Relaxed structures from a DFT study of an adlayer of Cp on Mo(111)

They can include metastable forms and reference structures, such as a clean host or a free molecule. Learned potentials proposed many of the starting structures, and made any amorphous part.

A slab (C10H10Mo108), relaxed in rev-vdW-DF2 with the first 54 atoms held:
128
Lattice="13.3588 0 0 -6.6794 11.5691 0 0 0 27.5" pbc="T T F"
Mo 0 2.571 6
Mo 4.453 2.571 6
Mo 8.906 2.571 6
Mo -2.226 6.427 6
Mo 2.227 6.427 6
Mo 6.679 6.427 6
Mo -4.453 10.284 6
Mo 0 10.284 6
Mo 4.453 10.284 6
Mo 2.227 1.286 6.909
Mo 6.679 1.286 6.909
Mo 11.132 1.286 6.909
Mo 0 5.142 6.909
Mo 4.453 5.142 6.909
Mo 8.906 5.142 6.909
Mo -2.226 8.998 6.909
Mo 2.226 8.998 6.909
Mo 6.679 8.998 6.909
Mo 0 0 7.818
Mo 4.453 0 7.818
Mo 8.906 0 7.818
Mo -2.227 3.856 7.818
Mo 2.226 3.856 7.818
Mo 6.679 3.856 7.818
Mo -4.453 7.713 7.818
Mo 0 7.713 7.818
Mo 4.453 7.713 7.818
Mo 0 2.571 8.727
Mo 4.453 2.571 8.727
Mo 8.906 2.571 8.727
Mo -2.226 6.427 8.727
Mo 2.227 6.427 8.727
Mo 6.679 6.427 8.727
Mo -4.453 10.284 8.727
Mo 0 10.284 8.727
Mo 4.453 10.284 8.727
Mo 2.227 1.286 9.636
Mo 6.679 1.286 9.636
Mo 11.132 1.286 9.636
Mo 0 5.142 9.636
Mo 4.453 5.142 9.636
Mo 8.906 5.142 9.636
Mo -2.226 8.998 9.636
Mo 2.226 8.998 9.636
Mo 6.679 8.998 9.636
Mo 0 0 10.545
Mo 4.453 0 10.545
Mo 8.906 0 10.545
Mo -2.227 3.856 10.545
Mo 2.226 3.856 10.545
Mo 6.679 3.856 10.545
Mo -4.453 7.713 10.545
Mo 0 7.713 10.545
Mo 4.453 7.713 10.545
Mo -0.001 2.563 11.459
Mo 4.455 2.57 11.453
Mo 8.914 2.575 11.494
Mo -2.233 6.434 11.465
Mo 2.232 6.432 11.455
Mo 6.68 6.418 11.469
Mo -4.462 10.282 11.463
Mo 0.001 10.283 11.461
Mo 4.453 10.29 11.47
Mo 2.223 1.283 12.373
Mo 6.687 1.285 12.381
Mo 11.135 1.292 12.428
Mo 0.002 5.149 12.365
Mo 4.453 5.15 12.383
Mo 8.912 5.137 12.416
Mo -2.232 8.996 12.382
Mo 2.24 8.994 12.39
Mo 6.676 8.995 12.357
Mo 8.919 0.01 13.306
Mo 6.692 3.849 13.297
Mo -2.222 3.869 13.265
Mo 2.228 3.858 13.278
Mo -0.002 7.72 13.288
Mo 4.483 7.727 13.304
Mo 8.861 7.713 13.28
Mo -2.237 11.564 13.275
Mo 6.659 11.551 13.309
Mo 0.019 2.581 14.222
Mo 4.442 2.582 14.236
Mo 2.245 6.436 14.245
Mo 6.694 6.387 14.232
Mo -2.251 6.465 14.233
Mo -4.451 10.268 14.198
Mo 0.013 10.268 14.241
Mo 4.427 10.297 14.278
Mo 8.932 2.58 14.36
Mo 6.605 1.232 14.993
Mo 2.217 1.268 15.002
Mo 0.02 5.169 14.989
Mo 4.423 5.159 15.022
Mo -2.237 9.011 15.014
Mo 2.232 8.951 15.032
Mo 11.19 1.285 15.135
Mo 8.92 5.173 15.127
Mo 6.657 9 15.097
Mo 4.45 0.011 15.744
Mo 2.228 3.84 15.735
Mo -0.008 7.723 15.743
Mo 0.046 0.039 15.804
Mo 6.555 3.756 15.761
Mo -2.035 3.986 15.801
Mo 4.425 7.677 15.809
Mo 2.11 11.504 15.769
Mo -4.435 7.736 15.864
C 9.43 1.979 16.736
C 8.651 3.31 16.736
H 8.809 1.203 17.332
H 7.667 3.148 17.325
C 6.238 8.397 17.3
C 6.972 9.696 17.305
C 10.739 2.285 17.389
C 9.551 4.306 17.385
H 5.199 8.388 17.732
H 6.435 10.594 17.718
C 7.199 7.392 17.753
C -5.038 9.41 17.782
H 11.345 1.513 17.867
C 10.726 3.635 17.887
H 9.168 5.205 17.869
H 6.937 6.357 17.961
H -4.285 10.165 17.992
C 8.416 8.035 18.102
H -1.946 4.039 18.632
H -4.074 7.561 18.568

A slab (C10H10Mo108), relaxed in rev-vdW-DF2 with the first 54 atoms held:
128
Lattice="13.3588 0 0 -6.6794 11.5691 0 0 0 27.5" pbc="T T F"
Mo 0 2.571 6
Mo 4.453 2.571 6
Mo 8.906 2.571 6
Mo -2.226 6.427 6
Mo 2.227 6.427 6
Mo 6.679 6.427 6
Mo -4.453 10.284 6
Mo 0 10.284 6
Mo 4.453 10.284 6
Mo 2.227 1.286 6.909
Mo 6.679 1.286 6.909
Mo 11.132 1.286 6.909
Mo 0 5.142 6.909
Mo 4.453 5.142 6.909
Mo 8.906 5.142 6.909
Mo -2.226 8.998 6.909
Mo 2.226 8.998 6.909
Mo 6.679 8.998 6.909
Mo 0 0 7.818
Mo 4.453 0 7.818
Mo 8.906 0 7.818
Mo -2.227 3.856 7.818
Mo 2.226 3.856 7.818
Mo 6.679 3.856 7.818
Mo -4.453 7.713 7.818
Mo 0 7.713 7.818
Mo 4.453 7.713 7.818
Mo 0 2.571 8.727
Mo 4.453 2.571 8.727
Mo 8.906 2.571 8.727
Mo -2.226 6.427 8.727
Mo 2.227 6.427 8.727
Mo 6.679 6.427 8.727
Mo -4.453 10.284 8.727
Mo 0 10.284 8.727
Mo 4.453 10.284 8.727
Mo 2.227 1.286 9.636
Mo 6.679 1.286 9.636
Mo 11.132 1.286 9.636
Mo 0 5.142 9.636
Mo 4.453 5.142 9.636
Mo 8.906 5.142 9.636
Mo -2.226 8.998 9.636
Mo 2.226 8.998 9.636
Mo 6.679 8.998 9.636
Mo 0 0 10.545
Mo 4.453 0 10.545
Mo 8.906 0 10.545
Mo -2.227 3.856 10.545
Mo 2.226 3.856 10.545
Mo 6.679 3.856 10.545
Mo -4.453 7.713 10.545
Mo 0 7.713 10.545
Mo 4.453 7.713 10.545
Mo -0.001 2.571 11.47
Mo 4.453 2.576 11.465
Mo 8.905 2.565 11.468
Mo -2.222 6.431 11.468
Mo 2.227 6.422 11.466
Mo 6.68 6.427 11.463
Mo -4.457 10.281 11.465
Mo -0.005 10.287 11.466
Mo 4.458 10.286 11.466
Mo 8.91 5.139 12.35
Mo 2.224 1.287 12.353
Mo 6.672 1.281 12.391
Mo 11.143 1.282 12.397
Mo 0.008 5.133 12.398
Mo 4.456 5.138 12.391
Mo -2.226 9.006 12.391
Mo 2.226 8.998 12.388
Mo 6.683 8.997 12.39
Mo 0.013 0.012 13.306
Mo 4.417 0.021 13.278
Mo 2.222 3.838 13.306
Mo 6.703 3.867 13.3
Mo 11.104 3.872 13.287
Mo -0.002 7.718 13.298
Mo 4.461 7.708 13.298
Mo 8.908 7.687 13.3
Mo 2.22 11.568 13.298
Mo 4.464 2.563 14.204
Mo 8.922 2.56 14.205
Mo -2.209 6.418 14.205
Mo 6.685 6.424 14.249
Mo -4.441 10.278 14.204
Mo -0.027 2.587 14.259
Mo 2.232 6.428 14.26
Mo -0.038 10.305 14.26
Mo 4.454 10.278 14.26
Mo 6.677 1.303 15.035
Mo 11.142 1.276 15.041
Mo 0.013 5.138 15.041
Mo 4.46 5.116 15.031
Mo -2.243 8.989 15.034
Mo 2.224 9 15.008
Mo 6.705 9.005 15.03
Mo 2.205 1.298 15.092
Mo 8.899 5.145 15.097
Mo 0.026 7.735 15.742
Mo 4.463 7.706 15.738
Mo 2.219 11.535 15.742
Mo 6.652 3.838 15.793
Mo 2.239 3.909 15.8
Mo -4.451 7.744 15.793
Mo 6.639 11.533 15.799
Mo -2.183 3.83 15.86
Mo -2.205 11.553 15.851
C 1.748 0.705 17.307
C 2.504 1.986 17.305
C 8.452 4.543 17.299
C 9.199 5.833 17.3
H 0.701 0.718 17.715
H 1.987 2.897 17.715
H 7.41 4.552 17.724
H 8.672 6.731 17.724
C 3.85 1.667 17.762
C 9.396 3.525 17.751
C -2.808 5.521 17.752
C -4.001 11.251 17.766
H 9.133 2.489 17.948
H -2.04 6.265 17.95
H 4.621 2.407 17.963
H -4.274 10.218 17.962
C 3.919 0.288 18.083
C 10.626 4.145 18.083
H -1.874 3.648 18.543
H -1.904 11.351 18.538

A slab (C15H15Mo108), relaxed in rev-vdW-DF2 with the first 54 atoms held:
138
Lattice="13.3588 0 0 -6.6794 11.5691 0 0 0 27.5" pbc="T T F"
Mo 0 2.571 6
Mo 4.453 2.571 6
Mo 8.906 2.571 6
Mo -2.226 6.427 6
Mo 2.227 6.427 6
Mo 6.679 6.427 6
Mo -4.453 10.284 6
Mo 0 10.284 6
Mo 4.453 10.284 6
Mo 2.227 1.286 6.909
Mo 6.679 1.286 6.909
Mo 11.132 1.286 6.909
Mo 0 5.142 6.909
Mo 4.453 5.142 6.909
Mo 8.906 5.142 6.909
Mo -2.226 8.998 6.909
Mo 2.226 8.998 6.909
Mo 6.679 8.998 6.909
Mo 0 0 7.818
Mo 4.453 0 7.818
Mo 8.906 0 7.818
Mo -2.227 3.856 7.818
Mo 2.226 3.856 7.818
Mo 6.679 3.856 7.818
Mo -4.453 7.713 7.818
Mo 0 7.713 7.818
Mo 4.453 7.713 7.818
Mo 0 2.571 8.727
Mo 4.453 2.571 8.727
Mo 8.906 2.571 8.727
Mo -2.226 6.427 8.727
Mo 2.227 6.427 8.727
Mo 6.679 6.427 8.727
Mo -4.453 10.284 8.727
Mo 0 10.284 8.727
Mo 4.453 10.284 8.727
Mo 2.227 1.286 9.636
Mo 6.679 1.286 9.636
Mo 11.132 1.286 9.636
Mo 0 5.142 9.636
Mo 4.453 5.142 9.636
Mo 8.906 5.142 9.636
Mo -2.226 8.998 9.636
Mo 2.226 8.998 9.636
Mo 6.679 8.998 9.636
Mo 0 0 10.545
Mo 4.453 0 10.545
Mo 8.906 0 10.545
Mo -2.227 3.856 10.545
Mo 2.226 3.856 10.545
Mo 6.679 3.856 10.545
Mo -4.453 7.713 10.545
Mo 0 7.713 10.545
Mo 4.453 7.713 10.545
Mo 4.461 2.566 11.445
Mo 0 2.559 11.454
Mo 8.91 2.576 11.492
Mo -2.24 6.435 11.456
Mo 2.236 6.433 11.454
Mo 6.677 6.428 11.469
Mo -4.455 10.285 11.47
Mo -0.002 10.277 11.492
Mo 4.444 10.289 11.479
Mo 0.004 5.14 12.331
Mo 2.219 1.275 12.364
Mo 6.69 1.279 12.368
Mo 11.134 1.281 12.424
Mo 8.905 5.14 12.395
Mo 4.459 5.153 12.364
Mo -2.225 9 12.395
Mo 2.231 8.999 12.424
Mo 6.674 9.002 12.359
Mo 8.905 0 13.319
Mo 2.239 3.849 13.272
Mo -2.219 3.865 13.256
Mo 6.694 3.863 13.288
Mo -0.004 7.702 13.256
Mo 4.461 7.744 13.318
Mo 8.874 7.731 13.28
Mo 6.656 11.547 13.318
Mo -2.225 11.553 13.289
Mo 0.017 2.567 14.197
Mo 4.431 2.583 14.19
Mo 2.237 6.414 14.197
Mo 6.694 6.405 14.21
Mo -2.267 6.451 14.167
Mo -4.426 10.282 14.21
Mo 8.941 2.583 14.289
Mo 0.007 10.248 14.289
Mo 4.389 10.32 14.296
Mo 2.209 1.3 15.005
Mo 6.613 1.324 14.979
Mo 0.036 5.121 14.962
Mo 4.431 5.15 15.005
Mo 11.202 1.315 15.141
Mo 8.908 5.169 15.104
Mo 2.235 8.923 15.141
Mo -2.25 8.983 15.104
Mo 6.659 9.01 15.088
Mo 2.273 3.829 15.742
Mo 0.036 0.037 15.811
Mo 4.48 0.134 15.775
Mo 8.797 0.063 15.838
Mo 6.577 3.766 15.775
Mo -2.047 4.022 15.797
Mo -0.055 7.475 15.797
Mo 4.438 7.663 15.81
Mo 8.873 7.731 15.873
C 9.476 2.076 16.733
C 0.715 10.036 16.733
C 8.677 3.401 16.757
C -0.832 10.068 16.756
H 8.842 1.306 17.348
C 6.241 8.388 17.285
C 6.991 9.681 17.286
H 1.065 10.97 17.348
C 10.768 2.375 17.412
H 7.696 3.221 17.354
C 9.571 4.39 17.412
C -1.243 8.8 17.411
C 1.1 8.767 17.412
H -1.165 11.008 17.354
H 5.196 8.395 17.711
H 6.467 10.584 17.712
C 7.177 7.372 17.771
C -5.022 9.371 17.773
H 11.39 1.601 17.865
C 10.753 3.724 17.907
H 9.19 5.294 17.888
C -0.076 8.107 17.907
H 2.082 8.614 17.864
H -2.216 8.679 17.887
H 6.897 6.344 17.988
H -4.269 10.125 17.995
C 8.395 8.001 18.128
H -1.911 4.135 18.639
H -0.086 7.301 18.64
H -4.119 7.509 18.618

A slab (C15H15Mo108), relaxed in rev-vdW-DF2 with the first 54 atoms held:
138
Lattice="13.3588 0 0 -6.6794 11.5691 0 0 0 27.5" pbc="T T F"
Mo 0 2.571 6
Mo 4.453 2.571 6
Mo 8.906 2.571 6
Mo -2.226 6.427 6
Mo 2.227 6.427 6
Mo 6.679 6.427 6
Mo -4.453 10.284 6
Mo 0 10.284 6
Mo 4.453 10.284 6
Mo 2.227 1.286 6.909
Mo 6.679 1.286 6.909
Mo 11.132 1.286 6.909
Mo 0 5.142 6.909
Mo 4.453 5.142 6.909
Mo 8.906 5.142 6.909
Mo -2.226 8.998 6.909
Mo 2.226 8.998 6.909
Mo 6.679 8.998 6.909
Mo 0 0 7.818
Mo 4.453 0 7.818
Mo 8.906 0 7.818
Mo -2.227 3.856 7.818
Mo 2.226 3.856 7.818
Mo 6.679 3.856 7.818
Mo -4.453 7.713 7.818
Mo 0 7.713 7.818
Mo 4.453 7.713 7.818
Mo 0 2.571 8.727
Mo 4.453 2.571 8.727
Mo 8.906 2.571 8.727
Mo -2.226 6.427 8.727
Mo 2.227 6.427 8.727
Mo 6.679 6.427 8.727
Mo -4.453 10.284 8.727
Mo 0 10.284 8.727
Mo 4.453 10.284 8.727
Mo 2.227 1.286 9.636
Mo 6.679 1.286 9.636
Mo 11.132 1.286 9.636
Mo 0 5.142 9.636
Mo 4.453 5.142 9.636
Mo 8.906 5.142 9.636
Mo -2.226 8.998 9.636
Mo 2.226 8.998 9.636
Mo 6.679 8.998 9.636
Mo 0 0 10.545
Mo 4.453 0 10.545
Mo 8.906 0 10.545
Mo -2.227 3.856 10.545
Mo 2.226 3.856 10.545
Mo 6.679 3.856 10.545
Mo -4.453 7.713 10.545
Mo 0 7.713 10.545
Mo 4.453 7.713 10.545
Mo -0.009 2.576 11.477
Mo 4.456 2.576 11.472
Mo 8.902 2.565 11.468
Mo -2.222 6.429 11.466
Mo 2.226 6.429 11.474
Mo 6.678 6.424 11.464
Mo -4.454 10.284 11.459
Mo -0.007 10.284 11.464
Mo 4.459 10.283 11.468
Mo 8.908 5.131 12.345
Mo 2.229 8.996 12.349
Mo 2.221 1.296 12.396
Mo 6.681 1.288 12.386
Mo 11.131 1.29 12.39
Mo -0.002 5.144 12.405
Mo 4.457 5.14 12.411
Mo -2.226 8.999 12.376
Mo 6.686 8.992 12.383
Mo 0.003 0.005 13.3
Mo 4.442 0.006 13.294
Mo 2.216 3.871 13.299
Mo 6.695 3.863 13.305
Mo 11.096 3.872 13.282
Mo 0.019 7.724 13.303
Mo 4.443 7.714 13.31
Mo 8.908 7.692 13.305
Mo 2.223 11.525 13.279
Mo 8.918 2.517 14.206
Mo -0.013 2.606 14.241
Mo 4.423 2.588 14.238
Mo -2.222 6.428 14.187
Mo 2.233 6.403 14.235
Mo 6.7 6.43 14.228
Mo -4.451 10.276 14.231
Mo 0.006 10.303 14.197
Mo 4.45 10.298 14.194
Mo 2.212 1.305 15.027
Mo 6.68 1.299 15.028
Mo 11.128 1.279 15.04
Mo -2.225 8.982 15.019
Mo 6.687 8.984 15.025
Mo 4.471 5.145 15.058
Mo 8.896 5.148 15.079
Mo -0.015 5.167 15.06
Mo 2.242 8.982 15.092
Mo -6.659 11.545 15.732
Mo -2.243 11.552 15.725
Mo 6.663 3.825 15.784
Mo -0.042 7.746 15.782
Mo 4.536 7.705 15.794
Mo -4.437 7.766 15.806
Mo 8.899 0.009 15.865
Mo 11.119 3.836 15.855
Mo 2.205 3.862 15.955
C 8.455 4.557 17.276
C 9.223 5.838 17.272
C 1.526 8.862 17.312
C 3.017 8.919 17.279
H 7.412 4.589 17.7
H 8.709 6.744 17.705
H 1.037 7.939 17.72
H 3.593 8.046 17.704
C 3.382 10.258 17.741
C 9.381 3.529 17.75
C -2.792 5.507 17.753
C 1.076 10.164 17.792
H 0.506 2.236 17.961
H 9.097 2.501 17.955
C 2.691 2.75 18.012
C 1.288 2.992 17.977
C 3.355 4.012 18.038
C 1.082 4.405 17.973
H 0.121 4.915 18.013
C 2.363 5.032 18.02
H 2.547 6.101 18.05
H -2.031 6.251 17.975
H 0.04 10.419 18.002
H 4.401 10.572 17.953
H 3.169 1.774 18.061
C 10.612 4.134 18.099
H 4.429 4.168 18.105
C 2.202 10.96 18.101
H 8.847 0.369 18.588
H -1.905 3.621 18.573

A slab (C15H15Mo108), relaxed in rev-vdW-DF2 with the first 54 atoms held:
138
Lattice="13.3588 0 0 -6.6794 11.5691 0 0 0 27.5" pbc="T T F"
Mo 0 2.571 6
Mo 4.453 2.571 6
Mo 8.906 2.571 6
Mo -2.226 6.427 6
Mo 2.227 6.427 6
Mo 6.679 6.427 6
Mo -4.453 10.284 6
Mo 0 10.284 6
Mo 4.453 10.284 6
Mo 2.227 1.286 6.909
Mo 6.679 1.286 6.909
Mo 11.132 1.286 6.909
Mo 0 5.142 6.909
Mo 4.453 5.142 6.909
Mo 8.906 5.142 6.909
Mo -2.226 8.998 6.909
Mo 2.226 8.998 6.909
Mo 6.679 8.998 6.909
Mo 0 0 7.818
Mo 4.453 0 7.818
Mo 8.906 0 7.818
Mo -2.227 3.856 7.818
Mo 2.226 3.856 7.818
Mo 6.679 3.856 7.818
Mo -4.453 7.713 7.818
Mo 0 7.713 7.818
Mo 4.453 7.713 7.818
Mo 0 2.571 8.727
Mo 4.453 2.571 8.727
Mo 8.906 2.571 8.727
Mo -2.226 6.427 8.727
Mo 2.227 6.427 8.727
Mo 6.679 6.427 8.727
Mo -4.453 10.284 8.727
Mo 0 10.284 8.727
Mo 4.453 10.284 8.727
Mo 2.227 1.286 9.636
Mo 6.679 1.286 9.636
Mo 11.132 1.286 9.636
Mo 0 5.142 9.636
Mo 4.453 5.142 9.636
Mo 8.906 5.142 9.636
Mo -2.226 8.998 9.636
Mo 2.226 8.998 9.636
Mo 6.679 8.998 9.636
Mo 0 0 10.545
Mo 4.453 0 10.545
Mo 8.906 0 10.545
Mo -2.227 3.856 10.545
Mo 2.226 3.856 10.545
Mo 6.679 3.856 10.545
Mo -4.453 7.713 10.545
Mo 0 7.713 10.545
Mo 4.453 7.713 10.545
Mo -0.001 2.563 11.461
Mo 4.455 2.57 11.454
Mo 8.905 2.572 11.466
Mo -2.238 6.431 11.469
Mo 2.231 6.43 11.457
Mo 6.68 6.434 11.463
Mo -4.445 10.289 11.47
Mo 0 10.275 11.493
Mo 4.448 10.285 11.469
Mo 2.22 1.281 12.379
Mo 6.683 1.279 12.379
Mo 11.142 1.282 12.397
Mo -0.009 5.136 12.377
Mo 4.453 5.142 12.366
Mo 8.905 5.147 12.386
Mo -2.219 8.994 12.41
Mo 2.221 8.993 12.424
Mo 6.684 9.008 12.351
Mo 2.22 3.857 13.281
Mo 6.682 3.871 13.279
Mo 11.123 3.86 13.284
Mo -0.007 7.696 13.258
Mo 4.46 7.739 13.31
Mo 8.885 7.745 13.279
Mo 6.675 11.541 13.306
Mo -2.211 11.56 13.297
Mo 2.23 11.56 13.303
Mo -0.023 2.569 14.221
Mo 4.437 2.564 14.233
Mo 8.95 2.586 14.219
Mo -2.267 6.409 14.214
Mo 2.238 6.41 14.206
Mo 6.685 6.44 14.181
Mo -4.402 10.296 14.225
Mo 0.005 10.261 14.347
Mo 4.43 10.293 14.261
Mo 2.188 1.304 15.018
Mo 11.176 1.318 15.049
Mo 6.696 1.377 14.99
Mo -0.014 5.115 15.016
Mo 8.891 5.147 15.037
Mo 4.465 5.163 14.997
Mo 2.26 8.943 15.129
Mo -2.24 8.961 15.119
Mo 6.662 9.011 15.084
Mo 6.633 3.847 15.735
Mo 2.272 3.857 15.728
Mo 0.029 0.022 15.799
Mo 4.479 0.149 15.764
Mo 8.897 0.113 15.752
Mo 0.003 7.504 15.786
Mo 4.444 7.655 15.812
Mo 8.882 7.716 15.86
Mo 11.104 3.868 15.957
C -0.766 10.132 16.731
C 0.774 10.125 16.733
C 6.243 8.374 17.279
C 6.996 9.668 17.278
H -1.118 11.067 17.324
H 1.134 11.061 17.319
C 1.17 8.846 17.389
C -1.176 8.851 17.377
H 5.202 8.387 17.71
C -5.01 9.345 17.746
H 6.474 10.563 17.722
C 7.174 7.356 17.769
H -2.197 6.223 17.9
C -0.003 8.17 17.88
H -2.144 8.742 17.871
H 2.143 8.712 17.867
C 10.311 2.978 18.03
C -1.127 4.258 18.012
C 9.923 4.35 17.96
H 8.902 4.728 17.99
C -2.246 5.139 17.958
H 6.889 6.331 17.998
H -4.254 10.095 17.967
H -1.022 2.021 18.128
H 9.632 2.13 18.068
C -1.627 2.922 18.058
H -0.081 4.554 18.067
C 8.399 7.975 18.112
H -0.003 7.39 18.642
H -4.12 7.473 18.6

A slab (C15H15Mo108), relaxed in rev-vdW-DF2 with the first 54 atoms held:
138
Lattice="13.3588 0 0 -6.6794 11.5691 0 0 0 27.5" pbc="T T F"
Mo 0 2.571 6
Mo 4.453 2.571 6
Mo 8.906 2.571 6
Mo -2.226 6.427 6
Mo 2.227 6.427 6
Mo 6.679 6.427 6
Mo -4.453 10.284 6
Mo 0 10.284 6
Mo 4.453 10.284 6
Mo 2.227 1.286 6.909
Mo 6.679 1.286 6.909
Mo 11.132 1.286 6.909
Mo 0 5.142 6.909
Mo 4.453 5.142 6.909
Mo 8.906 5.142 6.909
Mo -2.226 8.998 6.909
Mo 2.226 8.998 6.909
Mo 6.679 8.998 6.909
Mo 0 0 7.818
Mo 4.453 0 7.818
Mo 8.906 0 7.818
Mo -2.227 3.856 7.818
Mo 2.226 3.856 7.818
Mo 6.679 3.856 7.818
Mo -4.453 7.713 7.818
Mo 0 7.713 7.818
Mo 4.453 7.713 7.818
Mo 0 2.571 8.727
Mo 4.453 2.571 8.727
Mo 8.906 2.571 8.727
Mo -2.226 6.427 8.727
Mo 2.227 6.427 8.727
Mo 6.679 6.427 8.727
Mo -4.453 10.284 8.727
Mo 0 10.284 8.727
Mo 4.453 10.284 8.727
Mo 2.227 1.286 9.636
Mo 6.679 1.286 9.636
Mo 11.132 1.286 9.636
Mo 0 5.142 9.636
Mo 4.453 5.142 9.636
Mo 8.906 5.142 9.636
Mo -2.226 8.998 9.636
Mo 2.226 8.998 9.636
Mo 6.679 8.998 9.636
Mo 0 0 10.545
Mo 4.453 0 10.545
Mo 8.906 0 10.545
Mo -2.227 3.856 10.545
Mo 2.226 3.856 10.545
Mo 6.679 3.856 10.545
Mo -4.453 7.713 10.545
Mo 0 7.713 10.545
Mo 4.453 7.713 10.545
Mo -0.005 2.575 11.474
Mo 4.456 2.579 11.469
Mo 8.904 2.561 11.473
Mo -2.221 6.43 11.469
Mo 2.226 6.427 11.468
Mo 6.68 6.426 11.463
Mo -4.457 10.279 11.463
Mo -0.011 10.286 11.468
Mo 4.46 10.285 11.468
Mo 2.223 1.29 12.346
Mo 8.911 5.131 12.347
Mo 2.223 9.001 12.346
Mo 6.678 1.282 12.386
Mo 11.137 1.284 12.393
Mo 0.005 5.142 12.397
Mo 4.457 5.147 12.389
Mo -2.227 9 12.384
Mo 6.685 8.993 12.38
Mo 0.017 0.013 13.307
Mo 4.414 0.02 13.28
Mo 2.221 3.847 13.315
Mo 6.701 3.861 13.306
Mo 11.103 3.863 13.295
Mo 0.014 7.731 13.309
Mo 4.442 7.721 13.308
Mo 8.906 7.686 13.3
Mo 2.216 11.529 13.284
Mo 8.921 2.519 14.205
Mo -0.026 2.592 14.247
Mo 4.46 2.567 14.189
Mo -2.212 6.417 14.19
Mo 2.233 6.434 14.232
Mo 6.69 6.424 14.226
Mo -4.44 10.276 14.189
Mo -0.038 10.317 14.199
Mo 4.457 10.293 14.188
Mo 6.675 1.295 15.043
Mo 4.461 5.139 15.038
Mo 0.009 5.162 15.049
Mo -2.228 8.987 15.035
Mo 6.687 9.004 15.029
Mo 2.209 1.306 15.084
Mo 11.139 1.264 15.05
Mo 8.903 5.129 15.086
Mo 2.229 8.99 15.085
Mo 6.653 3.838 15.791
Mo 2.237 3.924 15.8
Mo -4.454 7.744 15.788
Mo -0.034 7.715 15.792
Mo 4.521 7.69 15.796
Mo 6.66 11.538 15.793
Mo -2.199 3.834 15.867
Mo -2.226 11.565 15.855
Mo 2.216 11.562 15.865
C 1.754 0.724 17.299
C 2.514 2.005 17.284
C 8.448 4.547 17.286
C 9.191 5.839 17.286
C 1.512 8.867 17.293
C 3.003 8.898 17.276
H 0.705 0.747 17.705
H 1.997 2.917 17.701
C 9.395 3.535 17.748
H 7.405 4.558 17.712
H 8.655 6.737 17.705
H 1.022 7.943 17.707
H 3.54 7.998 17.694
C 3.859 1.684 17.751
C -2.82 5.535 17.76
C 1.081 10.177 17.775
C 3.387 10.226 17.754
C -4.001 11.271 17.776
H 9.133 2.499 17.945
H 4.629 2.425 17.953
H -2.055 6.282 17.955
H -4.276 10.24 17.981
H 0.05 10.443 17.985
H 4.411 10.529 17.96
C 3.916 0.31 18.095
C 10.618 4.162 18.094
C 2.221 10.948 18.107
H 8.881 0.358 18.591
H -1.88 3.669 18.556
H -1.919 11.379 18.577
